Relaxed structures: In(101) on SrHfO3(001) (orthorhombic perovskite structure)

The metal film is strained to fit the substrate, and the learned potential PET-MAD placed it. DFT then relaxed the substrate's upper half and the film's two nearest planes, with the rest of the film rigid.

The strained film alone (40 In atoms), relaxed in r2SCAN+rVV10:
40
Lattice="5.781 0 0 0 16.2785 0 0 0 32.2938" pbc="T T F"
In 2.607 9.884 18.061
In 3.906 6.847 18.446
In 0.963 7.443 18.376
In 1.732 4.474 18.542
In 4.611 3.643 18.598
In 5.006 0.704 18.679
In 2.057 12.812 18.695
In 4.948 13.832 18.688
In 5.398 10.396 18.776
In 2.097 15.953 18.869
In 3.544 8.95 21.149
In 3.588 2.536 21.3
In 3.529 5.758 21.315
In 3.93 12.242 21.301
In 0.832 1.21 21.402
In 0.629 4.418 21.396
In 0.594 7.671 21.364
In 1.064 10.916 21.414
In 1.022 14.145 21.411
In 3.922 15.584 21.419
In 3.491 1.173 24.084
In 0.601 2.801 24.084
In 3.491 4.429 24.084
In 0.601 6.057 24.084
In 3.491 7.685 24.084
In 0.601 9.313 24.084
In 3.491 10.941 24.084
In 0.601 12.569 24.084
In 3.491 14.196 24.084
In 0.601 15.824 24.084
In 5.231 1.173 26.783
In 2.341 2.801 26.783
In 5.231 4.429 26.783
In 2.341 6.057 26.783
In 5.231 7.685 26.783
In 2.341 9.313 26.783
In 5.231 10.941 26.783
In 2.341 12.569 26.783
In 5.231 14.196 26.783
In 2.341 15.824 26.783

The substrate's slab alone (16 Hf, 48 O and 16 Sr atoms), relaxed in r2SCAN+rVV10:
80
Lattice="5.781 0 0 0 16.2785 0 0 0 32.2938" pbc="T T F"
O 3.882 4.115 5.5
O 3.882 8.093 5.5
O 3.882 12.255 5.5
O 3.882 16.233 5.5
O 0.201 2.034 6.038
O 0.201 10.174 6.038
Sr 2.749 2.035 6.189
Sr 2.749 10.174 6.189
Sr 2.731 6.104 6.349
Sr 2.731 14.244 6.349
Hf 5.54 0.048 6.476
Hf 5.539 4.021 6.476
O 0.145 6.104 6.472
Hf 5.54 8.187 6.476
Hf 5.539 12.161 6.476
O 0.145 14.243 6.472
O 1.655 0.17 7.608
O 1.655 3.899 7.608
O 1.655 8.309 7.608
O 1.655 12.039 7.608
O 4.643 0.25 8.194
O 4.643 3.819 8.194
O 4.643 8.389 8.194
O 4.643 11.959 8.194
O 3.046 6.104 8.876
O 3.046 14.244 8.876
Sr 0.161 2.034 9.342
Hf 2.835 4.086 9.261
Sr 5.63 6.104 9.323
Hf 2.835 8.123 9.261
Sr 0.161 10.174 9.342
Hf 2.835 12.225 9.261
Sr 5.63 14.243 9.323
Hf 2.835 16.262 9.261
O 2.79 2.035 9.632
O 2.79 10.174 9.632
O 1.257 4.371 10.546
O 1.257 7.838 10.546
O 1.257 12.51 10.546
O 1.257 15.977 10.546
O 4.138 4.354 10.942
O 4.138 7.855 10.942
O 4.138 12.493 10.942
O 4.138 15.994 10.942
O 5.692 2.035 11.835
O 5.692 10.174 11.835
Sr 3.054 2.035 12.122
Sr 2.739 6.104 12.148
Sr 3.054 10.174 12.122
Sr 2.739 14.244 12.148
Hf 5.729 4.083 12.213
Hf 5.729 8.126 12.213
Hf 5.729 12.222 12.213
Hf 5.729 16.265 12.213
O 0.154 6.104 12.589
O 0.154 14.244 12.589
O 1.761 0.246 13.274
O 1.761 3.824 13.274
O 1.761 8.386 13.274
O 1.761 11.963 13.274
O 4.559 0.173 13.871
O 4.559 3.896 13.871
O 4.559 8.313 13.871
O 4.559 12.035 13.871
Hf 2.656 0.048 14.992
Hf 2.656 4.021 14.993
O 3.042 6.104 14.992
Hf 2.656 8.188 14.992
Hf 2.656 12.161 14.993
O 3.042 14.244 14.992
Sr 5.629 6.104 15.121
Sr 5.629 14.244 15.121
Sr 5.644 2.035 15.298
Sr 5.644 10.174 15.298
O 3.095 2.035 15.433
O 3.095 10.174 15.433
O 1.001 4.117 15.972
O 1.001 8.092 15.972
O 1.001 12.256 15.972
O 1.001 16.231 15.972

The strained film alone (40 In atoms), relaxed in r2SCAN+rVV10:
40
Lattice="5.781 0 0 0 16.2785 0 0 0 32.2938" pbc="T T F"
In 5.36 1.135 17.782
In 2.47 2.763 17.782
In 5.36 4.391 17.782
In 2.47 6.018 17.782
In 5.36 7.646 17.782
In 2.47 9.274 17.782
In 5.36 10.902 17.782
In 2.47 12.53 17.782
In 5.36 14.158 17.782
In 2.47 15.786 17.782
In 1.327 1.136 20.514
In 4.218 2.764 20.514
In 1.327 4.392 20.514
In 4.218 6.02 20.514
In 1.327 7.648 20.514
In 4.218 9.276 20.514
In 1.327 10.904 20.514
In 4.218 12.531 20.514
In 1.327 14.159 20.514
In 4.218 15.787 20.514
In 3.121 1.136 23.203
In 0.23 2.764 23.203
In 3.121 4.392 23.203
In 0.23 6.02 23.203
In 3.121 7.647 23.203
In 0.23 9.275 23.203
In 3.121 10.903 23.203
In 0.23 12.531 23.203
In 3.121 14.159 23.203
In 0.23 15.787 23.203
In 4.86 1.136 25.903
In 1.97 2.764 25.903
In 4.86 4.392 25.903
In 1.97 6.02 25.903
In 4.86 7.647 25.903
In 1.97 9.275 25.903
In 4.86 10.903 25.903
In 1.97 12.531 25.903
In 4.86 14.159 25.903
In 1.97 15.787 25.903
